Relaxed structures: In0.5Ga0.5As0.9375P0.0625/Al0.4375Ga0.5625As on GaAs(001)

Each layer is strained to the substrate's lattice, and an alloy is one quasirandom cell.

A superlattice of the two layers (Al10As47Ga24In14P), relaxed in r2SCAN:
96
Lattice="7.9917 0 0 0 7.9917 0 0 0 35.1529" pbc="T T T"
Ga 3.975 4.018 0.701
In 0.023 4.005 0.753
In 0.031 7.975 0.755
In 3.977 7.983 0.763
As 5.876 3.997 2.189
As 6.002 0.016 2.334
As 2.12 4.073 2.28
As 2.003 7.903 2.426
Ga 2.046 5.945 3.843
In 2.046 2.037 3.888
In 5.939 2.054 3.891
In 5.961 5.955 3.869
As 0.116 5.886 5.31
As 7.99 2.113 5.444
As 3.892 5.989 5.432
As 3.991 1.993 5.592
Ga 0.045 4.042 6.879
Ga 3.968 4.042 6.901
Ga 3.954 7.936 6.913
In 0.036 7.957 6.873
As 6.008 4.11 8.235
As 2 4.016 8.346
As 5.899 7.875 8.347
As 2.089 7.988 8.459
Ga 2.041 2.043 9.788
In 5.955 2.033 9.785
Ga 1.985 5.965 9.819
Ga 6.005 5.953 9.811
P 0 5.983 11.098
As 0.109 1.994 11.217
As 3.993 5.89 11.228
As 3.888 2.114 11.352
In 0.037 4.07 12.74
In 0.052 7.903 12.731
Ga 3.947 4.048 12.814
In 3.958 7.957 12.791
As 5.912 4.009 14.218
As 6.02 0 14.309
As 2.067 4.12 14.361
As 1.986 7.867 14.45
In 1.998 2.02 15.88
In 5.987 2.03 15.877
Ga 2.018 5.971 15.942
In 5.982 5.974 15.891
As 0.083 5.971 17.426
As 3.993 2 17.516
As 7.987 2.014 17.511
As 3.921 5.988 17.456
Al 0.015 7.97 18.836
Al 0.017 4.014 18.873
Ga 3.982 4.008 18.883
Ga 3.981 7.976 18.878
As 1.995 3.994 20.297
As 5.997 4.013 20.264
As 1.985 7.991 20.283
As 6.003 7.971 20.251
Al 1.997 1.995 21.689
Ga 5.993 1.995 21.656
Ga 1.998 5.994 21.689
Ga 5.991 5.993 21.685
As 4.003 1.994 23.078
As 7.984 1.992 23.08
As 3.996 5.995 23.09
As 7.989 5.996 23.09
Ga 4 0 24.491
Al 7.987 0 24.491
Ga 4 3.994 24.488
Ga 7.987 3.995 24.484
As 1.995 0.001 25.893
As 5.995 0 25.898
As 1.996 3.992 25.896
As 5.995 3.992 25.9
Al 1.993 1.994 27.3
Al 5.995 1.993 27.305
Al 1.992 5.995 27.297
Ga 5.992 5.994 27.302
As 3.994 1.997 28.695
As 7.99 1.988 28.713
As 3.993 5.993 28.7
As 7.989 6.001 28.716
Ga 3.998 0 30.107
Al 7.987 0 30.138
Ga 3.998 3.994 30.103
Al 7.987 3.993 30.103
As 2.014 0.003 31.525
As 5.973 0.008 31.541
As 1.998 3.99 31.495
As 5.991 3.986 31.511
Al 2.017 2.011 32.919
Ga 2.015 5.979 32.907
Ga 5.968 5.979 32.92
Ga 5.967 2.011 32.957
As 0.019 1.994 34.288
As 3.987 5.924 34.344
As 0.001 5.991 34.263
As 3.969 2.08 34.377
